Relaxed structures from a DFT study of these cases:
- the etch step (*Si)2(*SiCl)SiCl + Cl2(g) → (*Si)(*SiCl)SiCl2 + *SiCl (Cl2 breaking the Si-Si back bond) on Si(100)-(2×1), with one Cl on each dimer atom
- the etch step Cl2(g) → Cl (held as an anion, near the surface but with no covalent bond to it) + Cl (on the site's own Si and its neighbour Si), with the surface's Si-Si parted (the first reaction of Cl2 near the Si-Si back bond of (*Si)2(*SiCl)SiCl) on Si(100)-(2×1), with one Cl on each dimer atom

They can include metastable forms and reference structures, such as a clean host or a free molecule. Learned potentials proposed many of the starting structures, and made any amorphous part.

A slab (Cl8H16Si56), relaxed in r2SCAN+rVV10 with the first 32 atoms held:
80
Lattice="10.8715 0 0 0 10.8715 0 0 0 27.5" pbc="T T F"
H 0.805 0.805 6.004
H 6.24 0.804 6
H 1.913 1.913 6.004
H 7.35 1.914 6
H 3.523 3.523 6.004
H 8.958 3.522 6
H 4.63 4.63 6.004
H 10.068 4.632 6
H 0.804 6.24 6
H 6.241 6.241 6.004
H 1.914 7.35 6
H 7.348 7.348 6.004
H 3.522 8.958 6
H 8.959 8.959 6.004
H 4.632 10.068 6
H 10.066 10.066 6.004
Si 0 0 6.927
Si 5.436 0 6.927
Si 2.718 2.718 6.927
Si 8.154 2.718 6.927
Si 0 5.436 6.927
Si 5.436 5.436 6.927
Si 2.718 8.154 6.927
Si 8.154 8.154 6.927
Si 4.077 1.359 8.286
Si 9.513 1.359 8.286
Si 1.359 4.077 8.286
Si 6.795 4.077 8.286
Si 4.077 6.795 8.286
Si 9.513 6.795 8.286
Si 1.359 9.513 8.286
Si 6.795 9.513 8.286
Si 8.133 0.021 9.643
Si 5.457 2.696 9.641
Si 10.85 2.74 9.642
Si 8.175 5.415 9.642
Si 2.696 5.458 9.642
Si 0.021 8.131 9.642
Si 5.414 8.176 9.642
Si 2.739 10.85 9.643
Si 1.358 1.358 10.923
Si 4.077 4.077 10.922
Si 6.795 6.794 10.921
Si 9.512 9.513 10.922
Si 6.795 1.36 11.076
Si 9.512 4.076 11.075
Si 1.359 6.796 11.076
Si 4.077 9.512 11.077
Si 0 -0.001 12.246
Si 2.717 2.719 12.243
Si 5.436 5.436 12.244
Si 8.153 8.153 12.244
Si 5.436 0 12.472
Si 8.153 2.717 12.473
Si 0 5.435 12.472
Si 2.718 8.153 12.474
Si 9.578 1.292 13.725
Si 4.012 1.424 13.722
Si 1.424 4.013 13.724
Si 6.729 4.142 13.724
Si 4.142 6.73 13.725
Si 9.448 6.859 13.724
Si 6.861 9.446 13.725
Si 1.294 9.578 13.727
Si 2.216 0.504 14.938
Si 0.504 2.214 14.936
Si 4.933 3.22 14.937
Si 3.222 4.932 14.937
Si 7.65 5.939 14.936
Si 5.939 7.651 14.94
Si 10.367 8.658 14.936
Si 8.655 10.369 14.94
Cl 2.717 0.012 16.873
Cl 0.007 2.709 16.872
Cl 5.425 2.722 16.873
Cl 2.728 5.425 16.874
Cl 8.15 5.447 16.872
Cl 5.441 8.142 16.876
Cl 10.861 8.158 16.871
Cl 8.161 10.868 16.875

A slab (Cl10H16Si56), relaxed in r2SCAN+rVV10 with the first 32 atoms held:
82
Lattice="10.8715 0 0 0 10.8715 0 0 0 27.5" pbc="T T F"
H 0.805 0.805 6.004
H 6.24 0.804 6
H 1.913 1.913 6.004
H 7.35 1.914 6
H 3.523 3.523 6.004
H 8.958 3.522 6
H 4.63 4.63 6.004
H 10.068 4.632 6
H 0.804 6.24 6
H 6.241 6.241 6.004
H 1.914 7.35 6
H 7.348 7.348 6.004
H 3.522 8.958 6
H 8.959 8.959 6.004
H 4.632 10.068 6
H 10.066 10.066 6.004
Si 0 0 6.927
Si 5.436 0 6.927
Si 2.718 2.718 6.927
Si 8.154 2.718 6.927
Si 0 5.436 6.927
Si 5.436 5.436 6.927
Si 2.718 8.154 6.927
Si 8.154 8.154 6.927
Si 4.077 1.359 8.286
Si 9.513 1.359 8.286
Si 1.359 4.077 8.286
Si 6.795 4.077 8.286
Si 4.077 6.795 8.286
Si 9.513 6.795 8.286
Si 1.359 9.513 8.286
Si 6.795 9.513 8.286
Si 8.138 0.017 9.641
Si 5.453 2.702 9.641
Si 10.855 2.734 9.641
Si 8.17 5.419 9.641
Si 2.696 5.466 9.644
Si 0.03 8.131 9.644
Si 5.405 8.176 9.644
Si 2.74 10.841 9.644
Si 1.361 1.346 10.924
Si 4.075 4.09 10.924
Si 6.782 6.797 10.924
Si 9.526 9.511 10.924
Si 6.783 1.347 11.059
Si 9.524 4.088 11.059
Si 1.379 6.815 11.091
Si 4.057 9.492 11.091
Si 2.718 2.718 12.228
Si 8.154 8.154 12.228
Si 5.418 5.454 12.265
Si 0.018 10.853 12.265
Si 8.154 2.718 12.417
Si 0.017 5.452 12.456
Si 5.419 10.854 12.456
Si 2.718 8.153 12.555
Si 9.562 1.31 13.673
Si 4.003 1.411 13.699
Si 1.433 4.024 13.701
Si 6.745 4.126 13.672
Si 9.46 6.868 13.7
Si 6.847 9.439 13.701
Si 4.154 6.717 13.833
Si 1.281 9.59 13.833
Si 0.449 2.263 14.894
Si 4.988 3.17 14.893
Si 7.7 5.884 14.894
Si 8.607 10.423 14.894
Si 2.184 0.6 14.961
Si 3.254 4.834 14.962
Si 6.036 7.618 14.961
Si 10.27 8.688 14.961
Cl 2.716 8.151 16.329
Cl 8.112 0.117 16.808
Cl 5.554 2.676 16.807
Cl 10.756 2.756 16.809
Cl 8.194 5.319 16.808
Cl 2.665 0.466 16.959
Cl 2.775 4.965 16.96
Cl 5.903 8.098 16.959
Cl 10.401 8.209 16.96
Cl 2.715 8.152 18.325

A slab (Cl10H16Si56), relaxed in r2SCAN+rVV10 with the first 32 atoms held:
82
Lattice="10.8715 0 0 0 10.8715 0 0 0 27.5" pbc="T T F"
H 0.805 0.805 6.004
H 6.24 0.804 6
H 1.913 1.913 6.004
H 7.35 1.914 6
H 3.523 3.523 6.004
H 8.958 3.522 6
H 4.63 4.63 6.004
H 10.068 4.632 6
H 0.804 6.24 6
H 6.241 6.241 6.004
H 1.914 7.35 6
H 7.348 7.348 6.004
H 3.522 8.958 6
H 8.959 8.959 6.004
H 4.632 10.068 6
H 10.066 10.066 6.004
Si 0 0 6.927
Si 5.436 0 6.927
Si 2.718 2.718 6.927
Si 8.154 2.718 6.927
Si 0 5.436 6.927
Si 5.436 5.436 6.927
Si 2.718 8.154 6.927
Si 8.154 8.154 6.927
Si 4.077 1.359 8.286
Si 9.513 1.359 8.286
Si 1.359 4.077 8.286
Si 6.795 4.077 8.286
Si 4.077 6.795 8.286
Si 9.513 6.795 8.286
Si 1.359 9.513 8.286
Si 6.795 9.513 8.286
Si 8.132 0.022 9.643
Si 5.458 2.696 9.643
Si 10.85 2.74 9.643
Si 8.175 5.414 9.643
Si 2.696 5.458 9.642
Si 0.022 8.132 9.643
Si 5.414 8.176 9.643
Si 2.739 10.85 9.643
Si 1.359 1.358 10.923
Si 4.077 4.077 10.923
Si 6.794 6.795 10.922
Si 9.512 9.513 10.923
Si 6.794 1.359 11.077
Si 9.512 4.076 11.076
Si 1.359 6.795 11.076
Si 4.077 9.513 11.077
Si 0 0 12.246
Si 2.719 2.718 12.244
Si 5.436 5.436 12.245
Si 8.153 8.154 12.244
Si 5.436 0 12.475
Si 8.153 2.718 12.474
Si 0 5.436 12.472
Si 2.718 8.154 12.474
Si 9.578 1.293 13.726
Si 4.011 1.425 13.726
Si 1.425 4.012 13.723
Si 6.729 4.142 13.725
Si 4.142 6.729 13.726
Si 9.447 6.86 13.723
Si 6.86 9.447 13.727
Si 1.294 9.578 13.726
Si 2.214 0.504 14.94
Si 0.504 2.216 14.937
Si 4.932 3.222 14.94
Si 3.22 4.932 14.938
Si 7.652 5.939 14.937
Si 5.94 7.649 14.94
Si 10.369 8.656 14.937
Si 8.658 10.368 14.94
Cl 2.708 0.007 16.875
Cl 0.01 2.719 16.872
Cl 5.43 2.727 16.874
Cl 2.716 5.426 16.873
Cl 8.156 5.444 16.872
Cl 5.443 8.142 16.876
Cl 10.863 8.151 16.871
Cl 8.165 10.863 16.875
Cl 10.838 5.441 19.28
Cl 0.027 5.43 21.271

A slab (Cl10H16Si56), relaxed in r2SCAN+rVV10 with the first 32 atoms held:
82
Lattice="10.8715 0 0 0 10.8715 0 0 0 27.5" pbc="T T F"
H 0.805 0.805 6.004
H 6.24 0.804 6
H 1.913 1.913 6.004
H 7.35 1.914 6
H 3.523 3.523 6.004
H 8.958 3.522 6
H 4.63 4.63 6.004
H 10.068 4.632 6
H 0.804 6.24 6
H 6.241 6.241 6.004
H 1.914 7.35 6
H 7.348 7.348 6.004
H 3.522 8.958 6
H 8.959 8.959 6.004
H 4.632 10.068 6
H 10.066 10.066 6.004
Si 0 0 6.927
Si 5.436 0 6.927
Si 2.718 2.718 6.927
Si 8.154 2.718 6.927
Si 0 5.436 6.927
Si 5.436 5.436 6.927
Si 2.718 8.154 6.927
Si 8.154 8.154 6.927
Si 4.077 1.359 8.286
Si 9.513 1.359 8.286
Si 1.359 4.077 8.286
Si 6.795 4.077 8.286
Si 4.077 6.795 8.286
Si 9.513 6.795 8.286
Si 1.359 9.513 8.286
Si 6.795 9.513 8.286
Si 8.131 0.022 9.642
Si 5.458 2.696 9.643
Si 10.85 2.74 9.643
Si 8.176 5.414 9.642
Si 2.696 5.457 9.642
Si 0.022 8.132 9.643
Si 5.414 8.176 9.643
Si 2.739 10.851 9.642
Si 1.359 1.359 10.923
Si 4.077 4.076 10.922
Si 6.796 6.795 10.92
Si 9.511 9.513 10.921
Si 6.796 1.359 11.078
Si 9.512 4.076 11.078
Si 1.359 6.793 11.076
Si 4.077 9.514 11.077
Si 10.869 0.001 12.243
Si 2.718 2.718 12.246
Si 5.438 5.436 12.241
Si 8.154 8.154 12.244
Si 5.437 0.001 12.475
Si 8.154 2.717 12.477
Si 0 5.434 12.475
Si 2.718 8.153 12.47
Si 9.581 1.295 13.729
Si 4.011 1.424 13.728
Si 1.423 4.009 13.728
Si 6.727 4.142 13.725
Si 4.146 6.731 13.718
Si 9.447 6.86 13.724
Si 6.861 9.447 13.725
Si 1.29 9.575 13.718
Si 2.216 0.492 14.934
Si 0.509 2.209 14.947
Si 4.924 3.228 14.938
Si 3.215 4.945 14.934
Si 7.651 5.939 14.937
Si 5.94 7.649 14.938
Si 10.367 8.657 14.938
Si 8.657 10.368 14.937
Cl 0.027 2.699 16.887
Cl 5.449 2.735 16.877
Cl 8.152 5.438 16.87
Cl 2.71 5.486 16.852
Cl 5.449 8.142 16.875
Cl 10.858 8.164 16.874
Cl 2.723 10.825 16.852
Cl 8.157 10.866 16.871
Cl 3.158 2.726 19.127
Cl 1.61 2.634 20.386

A slab (Cl10H16Si56), relaxed in r2SCAN+rVV10 with the first 32 atoms held:
82
Lattice="10.8715 0 0 0 10.8715 0 0 0 27.5" pbc="T T F"
H 0.805 0.805 6.004
H 6.24 0.804 6
H 1.913 1.913 6.004
H 7.35 1.914 6
H 3.523 3.523 6.004
H 8.958 3.522 6
H 4.63 4.63 6.004
H 10.068 4.632 6
H 0.804 6.24 6
H 6.241 6.241 6.004
H 1.914 7.35 6
H 7.348 7.348 6.004
H 3.522 8.958 6
H 8.959 8.959 6.004
H 4.632 10.068 6
H 10.066 10.066 6.004
Si 0 0 6.927
Si 5.436 0 6.927
Si 2.718 2.718 6.927
Si 8.154 2.718 6.927
Si 0 5.436 6.927
Si 5.436 5.436 6.927
Si 2.718 8.154 6.927
Si 8.154 8.154 6.927
Si 4.077 1.359 8.286
Si 9.513 1.359 8.286
Si 1.359 4.077 8.286
Si 6.795 4.077 8.286
Si 4.077 6.795 8.286
Si 9.513 6.795 8.286
Si 1.359 9.513 8.286
Si 6.795 9.513 8.286
Si 8.132 0.022 9.642
Si 5.458 2.696 9.643
Si 10.85 2.74 9.643
Si 8.176 5.414 9.642
Si 2.697 5.456 9.642
Si 0.022 8.131 9.643
Si 5.414 8.176 9.642
Si 2.74 10.851 9.643
Si 1.359 1.359 10.923
Si 4.077 4.076 10.922
Si 6.796 6.795 10.921
Si 9.512 9.513 10.921
Si 6.796 1.359 11.078
Si 9.512 4.076 11.078
Si 1.359 6.792 11.076
Si 4.077 9.514 11.076
Si 10.869 0.001 12.243
Si 2.718 2.718 12.246
Si 5.438 5.436 12.241
Si 8.154 8.154 12.244
Si 5.437 0 12.475
Si 8.154 2.717 12.477
Si 0.001 5.434 12.475
Si 2.718 8.153 12.469
Si 9.581 1.295 13.73
Si 4.011 1.423 13.727
Si 1.423 4.008 13.728
Si 6.727 4.142 13.725
Si 4.145 6.731 13.718
Si 9.447 6.86 13.724
Si 6.86 9.447 13.726
Si 1.29 9.575 13.717
Si 2.216 0.492 14.934
Si 0.51 2.209 14.948
Si 4.925 3.228 14.937
Si 3.216 4.943 14.934
Si 7.651 5.938 14.937
Si 5.94 7.649 14.938
Si 10.367 8.656 14.938
Si 8.657 10.368 14.938
Cl 0.029 2.697 16.887
Cl 5.45 2.736 16.876
Cl 8.152 5.437 16.87
Cl 2.714 5.479 16.854
Cl 5.449 8.141 16.875
Cl 10.86 8.163 16.873
Cl 2.723 10.825 16.852
Cl 8.158 10.864 16.872
Cl 3.175 2.715 19.127
Cl 1.657 2.552 20.415

A slab (Cl10H16Si56), relaxed in r2SCAN+rVV10 with the first 32 atoms held:
82
Lattice="10.8715 0 0 0 10.8715 0 0 0 27.5" pbc="T T F"
H 0.805 0.805 6.004
H 6.24 0.804 6
H 1.913 1.913 6.004
H 7.35 1.914 6
H 3.523 3.523 6.004
H 8.958 3.522 6
H 4.63 4.63 6.004
H 10.068 4.632 6
H 0.804 6.24 6
H 6.241 6.241 6.004
H 1.914 7.35 6
H 7.348 7.348 6.004
H 3.522 8.958 6
H 8.959 8.959 6.004
H 4.632 10.068 6
H 10.066 10.066 6.004
Si 0 0 6.927
Si 5.436 0 6.927
Si 2.718 2.718 6.927
Si 8.154 2.718 6.927
Si 0 5.436 6.927
Si 5.436 5.436 6.927
Si 2.718 8.154 6.927
Si 8.154 8.154 6.927
Si 4.077 1.359 8.286
Si 9.513 1.359 8.286
Si 1.359 4.077 8.286
Si 6.795 4.077 8.286
Si 4.077 6.795 8.286
Si 9.513 6.795 8.286
Si 1.359 9.513 8.286
Si 6.795 9.513 8.286
Si 2.718 0.03 9.611
Si 8.126 0.022 9.636
Si 10.85 2.749 9.646
Si 2.698 5.444 9.65
Si 0.035 8.105 9.64
Si 5.436 8.145 9.616
Si 5.448 2.707 9.654
Si 8.173 5.412 9.693
Si 1.349 1.384 10.945
Si 9.497 9.476 10.88
Si 4.12 9.57 10.922
Si 4.041 4.052 10.965
Si 6.725 6.757 10.995
Si 6.806 1.382 11.072
Si 9.578 4.09 11.132
Si 1.38 6.774 11.095
Si 8.179 8.1 12.226
Si 10.819 10.868 12.182
Si 2.733 2.679 12.337
Si 2.743 8.303 12.279
Si 5.293 5.422 12.377
Si 5.471 10.808 12.396
Si 8.15 2.753 12.477
Si 0.128 5.383 12.608
Si 1.255 9.566 13.605
Si 4.006 1.23 13.686
Si 9.558 1.274 13.678
Si 9.442 6.788 13.723
Si 4.113 7.065 13.695
Si 6.934 9.454 13.674
Si 6.686 4.125 13.765
Si 1.583 3.931 13.986
Si 2.165 0.38 14.94
Si 5.993 7.748 14.948
Si 10.384 8.601 14.854
Si 8.726 10.329 14.92
Si 0.442 2.123 14.954
Si 5.176 2.777 14.957
Si 7.612 5.942 14.975
Cl 2.46 6.868 15.015
Si 3.358 3.979 15.785
Cl 6.12 1.951 16.585
Cl 10.35 2.658 16.706
Cl 10.85 8.091 16.798
Cl 5.587 8.46 16.83
Cl 2.683 10.461 16.767
Cl 4.405 5.416 16.866
Cl 8.095 5.517 16.927
Cl 8.431 10.588 16.938
Cl 2.623 2.882 17.362
